Relaxed crystal structures

Ca4IrIn (C2/c), relaxed in r2SCAN:
{"group": "C2/c", "cell": {"a": 9.011, "b": 13.688, "c": 6.109, "beta": 110.07}, "sites": [["Ca", "8f", 0.1113, 0.1658, 0.0579], ["Ca", "8f", 0.216, 0.4286, 0.3597], ["Ir", "4e", 0, 0.0012, 0.25], ["In", "4e", 0, 0.633, 0.25]]}

Ba4IrIn (C2/c), relaxed in r2SCAN:
{"group": "C2/c", "cell": {"a": 9.927, "b": 14.903, "c": 6.835, "beta": 109.55}, "sites": [["Ba", "8f", 0.1093, 0.1604, 0.0521], ["Ba", "8f", 0.2117, 0.4261, 0.3688], ["Ir", "4e", 0, -0.0003, 0.25], ["In", "4e", 0, 0.6315, 0.25]]}

Ca4MgIr (F-43m), relaxed in r2SCAN:
{"group": "F-43m", "cell": {"a": 14.252}, "sites": [["Ca", "24g", 0.5459, 0.25, 0.25], ["Ca", "24f", 0.1889, 0, 0], ["Ca", "16e", 0.3402, 0.3402, 0.3402], ["Ir", "16e", 0.137, 0.137, 0.137], ["Mg", "16e", 0.5771, 0.5771, 0.5771]]}

Sr4IrIn (C2/c), relaxed in r2SCAN:
{"group": "C2/c", "cell": {"a": 9.451, "b": 14.4, "c": 6.557, "beta": 108.85}, "sites": [["Sr", "8f", 0.1098, 0.1642, 0.051], ["Sr", "8f", 0.2145, 0.4277, 0.3742], ["Ir", "4e", 0, 0.0009, 0.25], ["In", "4e", 0, 0.6332, 0.25]]}

SrCa4Ir (I4/m), relaxed in r2SCAN:
{"group": "I4/m", "cell": {"a": 8.956, "c": 5.898}, "sites": [["Ir", "2a", 0, 0, 0], ["Sr", "2b", 0, 0, 0.5], ["Ca", "8h", 0.2923, 0.0901, 0]]}

Ca4YIr (I4/m), relaxed in r2SCAN:
{"group": "I4/m", "cell": {"a": 8.93, "c": 5.389}, "sites": [["Ir", "2a", 0, 0, 0], ["Y", "2b", 0, 0, 0.5], ["Ca", "8h", 0.2957, 0.101, 0]]}

SrCa4Ir (C2/c), relaxed in r2SCAN:
{"group": "C2/c", "cell": {"a": 8.354, "b": 12.677, "c": 9.169, "beta": 103.58}, "sites": [["Ir", "4e", 0, 0.0645, 0.25], ["Sr", "4e", 0, 0.3014, 0.25], ["Ca", "8f", 0.3285, 0.0843, 0.3464], ["Ca", "8f", 0.0577, 0.1201, 0.9517]]}

Ca4LaIr (I4/m), relaxed in r2SCAN:
{"group": "I4/m", "cell": {"a": 9.066, "c": 5.521}, "sites": [["Ir", "2a", 0, 0, 0], ["La", "2b", 0, 0, 0.5], ["Ca", "8h", 0.296, 0.0943, 0]]}

Sr4LaIr (I4/m), relaxed in r2SCAN:
{"group": "I4/m", "cell": {"a": 9.933, "c": 5.536}, "sites": [["Ir", "2a", 0, 0, 0], ["La", "2b", 0, 0, 0.5], ["Sr", "8h", 0.2873, 0.0919, 0]]}

Ca4AcIr (I4/m), relaxed in r2SCAN:
{"group": "I4/m", "cell": {"a": 9.019, "c": 5.784}, "sites": [["Ir", "2a", 0, 0, 0], ["Ac", "2b", 0, 0, 0.5], ["Ca", "8h", 0.2961, 0.0903, 0]]}

Ca4LaIr (I4/m), relaxed in PBEsol:
{"group": "I4/m", "cell": {"a": 8.862, "c": 5.479}, "sites": [["Ir", "2a", 0, 0, 0], ["La", "2b", 0, 0, 0.5], ["Ca", "8h", 0.2983, 0.0984, 0]]}

Ca4ThIr (I4/m), relaxed in r2SCAN:
{"group": "I4/m", "cell": {"a": 9.042, "c": 5.372}, "sites": [["Ir", "2a", 0, 0, 0], ["Th", "2b", 0, 0, 0.5], ["Ca", "8h", 0.2981, 0.1016, 0]]}
